Relaxed crystal structures

HfWTe (P4/nmm), relaxed in r2SCAN+rVV10:
{"group": "P4/nmm", "origin": 2, "cell": {"a": 3.512, "c": 10.528}, "sites": [["W", "2c", 0.25, 0.25, 0.0666], ["Hf", "2c", 0.25, 0.25, 0.7848], ["Te", "2c", 0.25, 0.25, 0.3538]]}

Ta2WCTe2 (P3m1), relaxed in r2SCAN+rVV10:
{"group": "P3m1", "cell": {"a": 3.276, "c": 12.39}, "sites": [["C", "1a", 0, 0, 0], ["Ta", "1b", "1/3", "2/3", 0.9065], ["Te", "1c", "2/3", "1/3", 0.7401], ["Ta", "1c", "2/3", "1/3", 0.0948], ["W", "1b", "1/3", "2/3", 0.2769], ["Te", "1a", 0, 0, 0.4306]]}
